Relaxed surfaces of ScRuSi (P-62m)

Miller indices refer to the conventional cell with roughly a = 6.8 Å, c = 3.3 Å. A slab's termination, or an adsorbate's site, needn't be the most stable one. Unless it was free, the lattice is the bulk crystal's, which may come from another functional.

A (10-11) slab with Sc6 beyond the crystal's formula (Ru20Sc26Si20), relaxed in PBEsol:
66
Lattice="6.8482 0 0 0 13.6076 0 0 0 28.8604" pbc="T T F"
Sc 0.966 1.259 7.94
Sc 4.608 13.409 8.752
Si 3.472 2.243 8.955
Ru 5.938 1.908 9.491
Sc 4.754 4.486 9.738
Sc 1.129 11.765 9.69
Ru 1.756 0.647 10.154
Sc 1.394 3.451 10.257
Sc 4.8 10.369 10.383
Si 0.127 5.706 10.847
Si 3.395 12.492 10.945
Ru 5.979 12.951 10.853
Ru 2.547 6.11 10.973
Sc 0.684 8.303 11.405
Si 3.406 8.296 11.414
Si 0.024 1.483 11.641
Sc 4.092 1.479 11.556
Si 0.025 10.811 11.919
Si 3.421 4.071 11.966
Ru 5.971 3.673 12.18
Ru 2.558 10.436 12.152
Sc 4.857 6.32 12.53
Sc 1.424 13.019 12.763
Ru 5.094 9.22 12.926
Ru 1.76 2.412 13.008
Sc 1.374 5.324 13.198
Sc 4.82 12.095 13.261
Ru 2.531 7.92 13.618
Ru 5.986 1.134 13.806
Si 6.821 7.541 13.869
Si 3.447 0.692 14.039
Si 0.014 3.268 14.43
Sc 4.123 3.268 14.43
Sc 0.639 10.072 14.43
Si 3.358 10.072 14.43
Si 3.447 5.844 14.821
Si 6.821 12.603 14.991
Ru 5.986 5.402 15.054
Ru 2.531 12.224 15.242
Sc 4.82 8.049 15.599
Sc 1.374 1.213 15.663
Ru 1.76 4.124 15.853
Ru 5.094 10.924 15.935
Sc 1.424 7.125 16.098
Sc 4.857 0.216 16.33
Ru 5.971 2.864 16.681
Ru 2.558 9.708 16.708
Si 3.421 2.466 16.894
Si 0.025 9.333 16.942
Si 0.024 5.054 17.219
Sc 4.092 5.058 17.304
Si 3.406 11.849 17.447
Sc 0.684 11.841 17.455
Ru 2.547 0.426 17.888
Si 3.395 7.652 17.916
Si 0.127 0.83 18.014
Ru 5.979 7.193 18.007
Sc 4.8 9.776 18.477
Sc 1.394 3.085 18.604
Ru 1.756 5.89 18.707
Sc 4.754 2.051 19.123
Sc 1.129 8.379 19.17
Ru 5.938 4.628 19.369
Si 3.472 4.293 19.905
Sc 4.608 6.736 20.108
Sc 0.966 5.278 20.92

A (10-11) slab with Sc6Si2 beyond the crystal's formula (Ru20Sc26Si22), relaxed in PBEsol:
68
Lattice="6.8482 0 0 0 13.6076 0 0 0 27.0985" pbc="T T F"
Sc 4.465 3.575 7.454
Sc 1.386 1.827 8.103
Sc 4.405 8.926 8.325
Si 0.032 4.017 8.53
Ru 2.537 4.413 8.652
Sc 0.691 6.597 9.13
Si 3.44 6.572 9.096
Si 0.012 13.415 9.21
Sc 4.176 13.435 9.186
Si 0.008 9.15 9.506
Si 3.506 2.344 9.59
Ru 6.006 1.96 9.86
Ru 2.546 8.733 9.967
Sc 1.43 11.318 10.246
Sc 4.885 4.607 10.33
Ru 1.755 0.709 10.596
Ru 5.113 7.523 10.61
Sc 1.403 3.616 10.894
Sc 4.851 10.426 10.897
Ru 2.558 6.213 11.34
Ru 6.001 13.085 11.395
Si 0.024 5.869 11.621
Si 3.434 12.615 11.561
Si 0.031 1.602 12.085
Sc 4.133 1.572 12.096
Si 3.436 8.345 12.136
Sc 0.673 8.407 12.059
Si 3.442 4.138 12.552
Si 0.029 10.99 12.574
Ru 2.575 10.515 12.735
Ru 6.011 3.731 12.808
Sc 4.825 6.324 13.275
Sc 1.421 13.167 13.262
Ru 1.742 2.451 13.549
Ru 5.164 9.255 13.549
Sc 1.421 5.343 13.836
Sc 4.825 12.186 13.824
Ru 6.011 1.171 14.29
Ru 2.575 7.995 14.363
Si 3.442 0.765 14.547
Si 0.029 7.52 14.525
Si 0.031 3.301 15.014
Sc 4.133 3.33 15.003
Sc 0.673 10.103 15.039
Si 3.436 10.165 14.962
Si 3.434 5.895 15.538
Si 0.024 12.641 15.477
Ru 6.001 5.425 15.704
Ru 2.558 12.297 15.758
Sc 1.403 1.286 16.205
Sc 4.851 8.084 16.202
Ru 1.755 4.193 16.503
Ru 5.113 10.987 16.488
Sc 4.885 0.295 16.768
Sc 1.43 7.192 16.853
Ru 2.546 9.777 17.131
Ru 6.006 2.942 17.238
Si 3.506 2.558 17.508
Si 0.008 9.36 17.592
Si 0.012 5.095 17.889
Sc 4.176 5.075 17.912
Sc 0.691 11.913 17.969
Si 3.44 11.938 18.003
Ru 2.537 0.489 18.446
Si 0.032 0.885 18.568
Sc 4.405 9.584 18.774
Sc 1.386 3.075 18.996
Sc 4.465 1.327 19.644

A (10-11) slab with Sc3Si beyond the crystal's formula (Ru11Sc14Si12), relaxed in PBEsol:
37
Lattice="6.8482 0 0 3.4241 6.8038 0 0 0 27.0985" pbc="T T F"
Sc 4.462 3.628 7.464
Sc 1.381 1.892 8.113
Si 6.872 4.071 8.56
Ru 2.538 4.447 8.653
Si 3.428 6.609 9.115
Sc 7.551 6.635 9.117
Si 3.504 2.371 9.591
Ru 6.001 1.984 9.843
Sc 4.876 4.641 10.334
Ru 1.72 0.742 10.603
Sc 8.248 3.617 10.909
Ru 9.41 6.259 11.345
Si 6.88 5.876 11.607
Sc 4.119 1.604 12.089
Si 6.85 1.587 12.08
Si 3.441 4.183 12.596
Ru 6.004 3.728 12.796
Sc 4.822 6.363 13.26
Ru 1.728 2.451 13.549
Sc 8.247 5.344 13.839
Ru 6.004 1.174 14.303
Si 3.441 0.72 14.503
Sc 4.119 3.298 15.01
Si 6.85 3.316 15.019
Si 3.456 5.83 15.492
Ru 5.986 5.447 15.754
Sc 1.399 1.285 16.19
Ru 8.569 4.16 16.495
Sc 4.876 0.262 16.764
Ru 6.001 2.918 17.255
Si 3.504 2.532 17.507
Sc 4.127 5.071 17.981
Si 6.852 5.098 17.984
Ru 2.538 0.456 18.445
Si 6.872 0.831 18.538
Sc 8.229 3.01 18.985
Sc 4.462 1.275 19.635

A (10-11) slab with RuSc4 beyond the crystal's formula (Ru10Sc13Si9), relaxed in PBEsol:
32
Lattice="6.8482 0 0 3.4241 6.8038 0 0 0 25.0878" pbc="T T F"
Sc 2.949 5.779 7.085
Sc 4.651 3.143 7.958
Ru 5.103 5.846 8.347
Sc 1.45 1.807 8.426
Si 6.923 4.131 8.929
Ru 2.514 4.541 9.063
Sc 7.443 6.699 9.558
Si 10.167 6.761 9.617
Si 3.422 2.427 10.126
Ru 5.969 2.086 10.309
Sc 4.817 4.691 10.775
Ru 1.701 0.784 11.055
Sc 8.189 3.674 11.35
Ru 9.379 6.303 11.826
Si 6.835 5.897 12.079
Sc 4.091 1.634 12.544
Si 6.819 1.634 12.544
Si 3.411 4.175 13.008
Ru 5.955 3.769 13.261
Sc 4.764 6.398 13.738
Ru 1.701 2.484 14.033
Sc 8.241 5.381 14.313
Ru 5.969 1.182 14.779
Si 3.422 0.841 14.962
Si 6.743 3.311 15.471
Sc 4.018 3.373 15.53
Ru 5.938 5.531 16.024
Si 3.499 5.941 16.159
Sc 1.45 1.461 16.661
Ru 8.527 4.226 16.74
Sc 4.651 0.125 17.13
Sc 6.373 4.293 18.003

A (10-11) slab with Sc5Si beyond the crystal's formula (Ru11Sc16Si12), relaxed in PBEsol:
39
Lattice="6.8482 0 0 3.4241 6.8038 0 0 0 27.0985" pbc="T T F"
Sc 4.46 5.201 7.221
Sc 5.173 2.011 7.512
Sc 1.564 1.879 7.996
Si 6.817 4.021 8.321
Ru 2.594 4.542 8.607
Si 10.224 6.759 9.126
Sc 7.395 6.573 9.176
Si 3.528 2.422 9.577
Ru 6.002 2.031 9.898
Sc 4.874 4.664 10.297
Ru 1.724 0.782 10.623
Sc 8.224 3.66 10.821
Ru 9.42 6.282 11.357
Si 6.866 5.864 11.628
Sc 4.113 1.604 12.103
Si 6.869 1.614 12.116
Si 3.431 4.165 12.532
Ru 5.997 3.747 12.801
Sc 4.821 6.36 13.263
Ru 1.757 2.451 13.549
Sc 8.245 5.346 13.835
Ru 5.997 1.155 14.297
Si 3.431 0.738 14.566
Sc 4.113 3.298 14.996
Si 6.869 3.288 14.982
Si 3.441 5.842 15.471
Ru 5.996 5.425 15.742
Sc 1.376 1.242 16.278
Ru 8.572 4.12 16.475
Sc 4.874 0.239 16.801
Ru 6.002 2.872 17.2
Si 3.528 2.481 17.521
Sc 3.971 5.134 17.923
Si 6.8 4.947 17.973
Ru 2.594 0.36 18.492
Si 6.817 0.881 18.778
Sc 1.564 3.023 19.103
Sc 5.173 2.891 19.587
Sc 7.884 6.505 19.878

A (10-11) slab with Sc10 beyond the crystal's formula (Ru18Sc28Si18), relaxed in PBEsol:
64
Lattice="6.8482 0 0 0 13.6076 0 0 0 25.0878" pbc="T T F"
Sc 4.895 11.651 6.913
Sc 2.911 5.756 7.092
Sc 1.466 12.328 7.692
Sc 4.662 3.134 7.942
Sc 1.53 9.237 7.935
Ru 5.12 5.828 8.346
Sc 1.52 1.973 8.447
Sc 4.965 8.556 8.361
Ru 6.126 11.366 8.918
Si 0.066 4.146 8.97
Si 3.468 10.828 8.972
Ru 2.547 4.525 9.098
Sc 4.101 13.474 9.538
Sc 0.613 6.667 9.611
Si 3.354 6.755 9.617
Si 0.013 13.595 9.569
Si 3.49 2.391 10.121
Si 0.038 9.23 10.071
Ru 6.02 2.076 10.305
Ru 2.592 8.859 10.342
Sc 1.447 11.474 10.742
Sc 4.844 4.684 10.806
Ru 1.75 0.792 11.059
Ru 5.17 7.574 11.063
Sc 4.828 10.478 11.336
Sc 1.395 3.663 11.376
Ru 6.011 13.114 11.778
Ru 2.585 6.302 11.854
Si 3.457 12.684 12.012
Si 0.038 5.871 12.107
Si 0.012 1.634 12.544
Sc 4.143 1.634 12.544
Sc 0.687 8.438 12.544
Si 3.468 8.438 12.544
Si 0.038 11.005 12.98
Si 3.457 4.192 13.076
Ru 2.585 10.574 13.234
Ru 6.011 3.762 13.31
Sc 1.395 13.213 13.712
Sc 4.828 6.398 13.752
Ru 1.75 2.476 14.029
Ru 5.17 9.302 14.025
Sc 1.447 5.401 14.346
Sc 4.844 12.192 14.282
Ru 2.592 8.016 14.746
Ru 6.02 1.192 14.783
Si 3.49 0.877 14.967
Si 0.038 7.646 15.017
Si 0.013 3.281 15.519
Si 3.354 10.12 15.471
Sc 0.613 10.209 15.476
Sc 4.101 3.401 15.55
Ru 2.547 12.351 15.99
Si 3.468 6.048 16.115
Si 0.066 12.73 16.117
Ru 6.126 5.509 16.17
Sc 1.52 1.295 16.641
Sc 4.965 8.32 16.727
Ru 5.12 11.048 16.742
Sc 4.662 0.134 17.146
Sc 1.53 7.639 17.153
Sc 1.466 4.548 17.396
Sc 2.911 11.12 17.996
Sc 4.895 5.225 18.174

A (10-11) slab with Sc4 beyond the crystal's formula (Ru24Sc28Si24), relaxed in PBEsol:
76
Lattice="6.8482 0 0 0 13.6076 0 0 0 27.0985" pbc="T T F"
Sc 1.073 10.161 7.348
Sc 4.518 3.468 7.503
Sc 1.444 1.755 8.056
Sc 4.805 8.688 8.114
Ru 1.737 12.535 8.07
Si 3.499 10.936 8.414
Si 0.085 4.007 8.539
Ru 2.559 4.434 8.627
Ru 5.959 11.255 8.601
Sc 0.699 6.622 9.094
Si 3.428 6.593 9.093
Sc 4.028 13.483 9.143
Si 6.708 13.497 9.127
Si 0.068 9.18 9.587
Si 3.478 2.42 9.681
Ru 2.602 8.8 9.777
Ru 5.98 2.029 9.878
Sc 4.903 4.66 10.3
Sc 1.419 11.446 10.352
Ru 1.732 0.733 10.617
Ru 5.145 7.555 10.579
Sc 1.383 3.631 10.903
Sc 4.837 10.444 10.882
Ru 2.561 6.279 11.318
Ru 5.987 13.067 11.38
Si 0.035 5.897 11.595
Si 3.455 12.667 11.655
Si 0.005 1.589 12.086
Sc 4.122 1.591 12.125
Sc 0.695 8.426 12.082
Si 3.421 8.42 12.05
Si 3.443 4.171 12.535
Si 0.003 10.985 12.615
Ru 6.006 3.735 12.788
Ru 2.577 10.537 12.828
Sc 4.809 6.373 13.225
Sc 1.397 13.164 13.278
Ru 1.729 2.451 13.549
Ru 5.146 9.255 13.549
Sc 1.397 5.347 13.821
Sc 4.809 12.137 13.873
Ru 6.006 1.168 14.31
Ru 2.577 7.973 14.271
Si 0.003 7.525 14.483
Si 3.443 0.732 14.564
Si 0.005 3.314 15.012
Sc 4.122 3.311 14.974
Sc 0.695 10.084 15.016
Si 3.421 10.09 15.048
Si 3.455 5.843 15.444
Si 0.035 12.613 15.504
Ru 5.987 5.443 15.719
Ru 2.561 12.231 15.78
Sc 1.383 1.272 16.195
Sc 4.837 8.066 16.216
Ru 1.732 4.17 16.482
Ru 5.145 10.955 16.519
Sc 1.419 7.064 16.746
Sc 4.903 0.242 16.798
Ru 5.98 2.874 17.221
Ru 2.602 9.71 17.321
Si 3.478 2.482 17.417
Si 0.068 9.33 17.511
Sc 4.028 5.027 17.956
Si 6.708 5.013 17.972
Sc 0.699 11.888 18.004
Si 3.428 11.917 18.005
Ru 2.559 0.468 18.472
Ru 5.959 7.255 18.498
Si 0.085 0.895 18.56
Si 3.499 7.574 18.684
Sc 1.444 3.148 19.042
Ru 1.737 5.975 19.028
Sc 4.805 9.822 18.984
Sc 4.518 1.434 19.596
Sc 1.073 8.349 19.751

A (10-11) slab with Sc4Si2 beyond the crystal's formula (Ru20Sc24Si22), relaxed in PBEsol:
66
Lattice="6.8482 0 0 0 13.6076 0 0 0 26.5262" pbc="T T F"
Si 0.144 0.125 7.373
Sc 4.305 13.487 7.551
Si 3.489 2.375 7.985
Ru 5.851 1.933 8.371
Sc 4.594 4.733 8.577
Sc 1.274 11.572 8.565
Ru 1.769 0.689 8.961
Sc 1.328 3.46 9.074
Sc 4.791 10.386 9.219
Ru 6.031 12.985 9.623
Si 0.083 5.71 9.659
Ru 2.528 6.115 9.815
Si 3.411 12.519 9.788
Sc 0.668 8.307 10.243
Si 3.4 8.296 10.241
Sc 4.147 1.464 10.445
Si 0.036 1.497 10.459
Si 0.014 10.823 10.742
Si 3.394 4.04 10.78
Ru 5.952 3.675 11.009
Ru 2.564 10.453 10.996
Sc 4.847 6.312 11.375
Sc 1.418 13.035 11.575
Ru 5.092 9.223 11.749
Ru 1.749 2.413 11.831
Sc 1.348 5.313 12.026
Sc 4.821 12.097 12.096
Ru 2.532 7.935 12.452
Ru 5.985 1.131 12.627
Si 6.823 7.548 12.711
Si 3.427 0.677 12.879
Sc 4.111 3.268 13.263
Si 6.846 3.268 13.263
Sc 0.654 10.072 13.263
Si 3.375 10.072 13.263
Si 3.427 5.859 13.647
Si 6.823 12.597 13.815
Ru 5.985 5.405 13.899
Ru 2.532 12.209 14.074
Sc 4.821 8.047 14.43
Sc 1.348 1.224 14.501
Ru 1.749 4.123 14.695
Ru 5.092 10.921 14.777
Sc 1.418 7.109 14.951
Sc 4.847 0.224 15.151
Ru 5.952 2.861 15.517
Ru 2.564 9.691 15.53
Si 3.394 2.497 15.746
Si 0.014 9.321 15.784
Si 0.036 5.039 16.068
Sc 4.147 5.073 16.081
Sc 0.668 11.837 16.283
Si 3.4 11.848 16.285
Ru 2.528 0.422 16.711
Si 3.411 7.625 16.738
Si 0.083 0.826 16.867
Ru 6.031 7.16 16.904
Sc 4.791 9.758 17.307
Sc 1.328 3.076 17.452
Ru 1.769 5.848 17.565
Sc 4.594 1.804 17.949
Sc 1.274 8.572 17.961
Ru 5.851 4.603 18.156
Si 3.489 4.162 18.541
Sc 4.305 6.657 18.976
Si 0.144 6.412 19.153

A (10-11) slab with Sc4Si2 beyond the crystal's formula (Ru20Sc24Si22), relaxed in PBEsol:
66
Lattice="6.8482 0 0 0 13.6076 0 0 0 27.0985" pbc="T T F"
Sc 4.453 3.715 7.466
Sc 1.381 1.876 8.095
Si 0.038 4.048 8.539
Ru 2.542 4.535 8.699
Si 3.487 6.727 9.133
Sc 0.714 6.607 9.198
Sc 4.161 13.531 9.155
Si 6.845 13.459 9.17
Si 3.497 2.418 9.568
Si 0.043 9.106 9.749
Ru 5.995 1.999 9.857
Ru 2.448 8.715 10.018
Sc 1.378 11.361 10.236
Sc 4.862 4.684 10.349
Ru 1.739 0.741 10.569
Ru 5.154 7.536 10.651
Sc 4.744 10.366 10.742
Sc 1.39 3.645 10.92
Ru 5.983 13.104 11.349
Ru 2.563 6.206 11.382
Si 3.43 12.598 11.48
Si 0.005 5.868 11.675
Si 0.016 1.61 12.082
Sc 4.113 1.581 12.073
Si 3.448 8.355 12.135
Sc 0.726 8.357 12.196
Si 6.795 10.947 12.45
Si 3.43 4.149 12.591
Ru 2.565 10.525 12.727
Ru 5.991 3.734 12.819
Sc 1.402 13.137 13.212
Sc 4.812 6.338 13.324
Ru 1.729 2.451 13.549
Ru 5.159 9.255 13.549
Sc 4.812 12.172 13.774
Sc 1.402 5.373 13.886
Ru 5.991 1.169 14.279
Ru 2.565 7.985 14.371
Si 3.43 0.753 14.507
Si 6.795 7.563 14.648
Sc 0.726 10.153 14.903
Si 0.016 3.293 15.016
Sc 4.113 3.321 15.025
Si 3.448 10.155 14.964
Si 0.005 12.642 15.424
Si 3.43 5.912 15.618
Ru 5.983 5.406 15.75
Ru 2.563 12.304 15.717
Sc 1.39 1.257 16.178
Sc 4.744 8.144 16.357
Ru 5.154 10.974 16.447
Ru 1.739 4.161 16.529
Sc 4.862 0.218 16.749
Sc 1.378 7.149 16.863
Ru 2.448 9.795 17.08
Ru 5.995 2.903 17.241
Si 0.043 9.404 17.35
Si 3.497 2.485 17.531
Sc 4.161 4.979 17.943
Si 6.845 5.051 17.928
Sc 0.714 11.904 17.901
Si 3.487 11.783 17.965
Ru 2.542 0.368 18.4
Si 0.038 0.855 18.559
Sc 1.381 3.026 19.004
Sc 4.453 1.188 19.633

A (10-11) slab with RuSc2 beyond the crystal's formula (Ru11Sc12Si10), relaxed in PBEsol:
33
Lattice="6.8482 0 0 3.4241 6.8038 0 0 0 25.9539" pbc="T T F"
Sc 7.702 2.606 7.726
Ru 2.663 4.524 8.22
Si 3.476 6.766 8.514
Sc 7.65 6.437 8.573
Si 3.421 2.315 8.885
Ru 5.922 1.982 9.395
Sc 4.839 4.573 9.699
Ru 1.744 0.739 9.976
Sc 8.278 3.658 10.383
Ru 9.433 6.207 10.759
Si 6.841 5.853 11.022
Si 6.886 1.548 11.531
Sc 4.121 1.583 11.477
Si 3.473 4.158 12.023
Ru 5.999 3.709 12.207
Sc 4.838 6.339 12.7
Ru 1.744 2.451 12.977
Sc 8.262 5.367 13.254
Ru 5.999 1.193 13.747
Si 3.473 0.744 13.931
Si 6.886 3.355 14.423
Sc 4.121 3.319 14.477
Si 3.417 5.853 14.932
Ru 6.009 5.499 15.195
Sc 1.429 1.244 15.571
Ru 8.593 4.163 15.978
Sc 4.839 0.33 16.254
Ru 5.922 2.92 16.559
Si 3.421 2.587 17.069
Si 6.9 4.94 17.439
Sc 4.226 5.269 17.38
Ru 2.663 0.378 17.734
Sc 7.702 2.296 18.228

A (10-11) slab with RuSc2 beyond the crystal's formula (Ru13Sc14Si12), relaxed in PBEsol:
39
Lattice="6.8482 0 0 3.4241 6.8038 0 0 0 27.0985" pbc="T T F"
Sc 4.529 3.286 7.394
Ru 5.194 5.703 8.038
Sc 1.452 1.758 8.054
Si 6.95 4.07 8.426
Ru 2.539 4.445 8.582
Sc 7.457 6.667 9.121
Si 10.152 6.677 9.095
Si 3.472 2.426 9.653
Ru 6.009 2.042 9.815
Sc 4.857 4.666 10.336
Ru 1.733 0.745 10.591
Sc 8.246 3.646 10.881
Ru 9.412 6.283 11.351
Si 6.884 5.885 11.643
Sc 4.123 1.613 12.107
Si 6.849 1.615 12.058
Si 3.426 4.172 12.572
Ru 6.003 3.739 12.819
Sc 4.808 6.37 13.243
Ru 1.722 2.451 13.549
Sc 8.232 5.336 13.856
Ru 6.003 1.164 14.28
Si 3.426 0.73 14.526
Sc 4.123 3.289 14.992
Si 6.849 3.288 15.04
Si 3.46 5.821 15.455
Ru 5.988 5.423 15.747
Sc 1.398 1.256 16.218
Ru 8.581 4.157 16.508
Sc 4.857 0.237 16.762
Ru 6.009 2.86 17.283
Si 3.472 2.477 17.446
Sc 4.033 5.039 17.978
Si 6.728 5.029 18.004
Ru 2.539 0.457 18.517
Si 6.95 0.832 18.672
Sc 8.301 3.145 19.044
Ru 8.618 6.003 19.061
Sc 4.529 1.616 19.705

A (10-11) slab with ScSi beyond the crystal's formula (Ru12Sc13Si13), relaxed in PBEsol:
38
Lattice="6.8482 0 0 3.4241 6.8038 0 0 0 26.5262" pbc="T T F"
Si 0.096 0.073 7.474
Sc 7.664 6.664 7.507
Si 3.448 2.346 7.903
Ru 5.851 1.976 8.283
Sc 4.704 4.614 8.516
Ru 1.799 0.71 8.909
Sc 8.199 3.569 9.032
Ru 9.411 6.244 9.66
Si 6.827 5.746 9.785
Sc 4.134 1.537 10.377
Si 6.89 1.564 10.357
Si 3.379 4.107 10.784
Ru 5.964 3.697 11.003
Sc 4.822 6.292 11.501
Ru 1.722 2.432 11.783
Sc 8.195 5.315 12.071
Ru 5.982 1.129 12.519
Si 3.402 0.725 12.817
Sc 4.088 3.268 13.263
Si 6.819 3.268 13.263
Si 3.402 5.811 13.709
Ru 5.982 5.407 14.007
Sc 1.347 1.222 14.455
Ru 8.57 4.104 14.744
Sc 4.822 0.244 15.025
Ru 5.964 2.839 15.523
Si 3.379 2.43 15.742
Sc 4.134 5 16.149
Si 6.89 4.973 16.169
Si 6.827 0.791 16.741
Ru 2.563 0.293 16.866
Sc 8.199 2.968 17.494
Ru 8.647 5.827 17.617
Sc 4.704 1.922 18.01
Ru 5.851 4.56 18.243
Si 3.448 4.191 18.623
Sc 4.239 6.676 19.019
Si 6.944 6.463 19.053
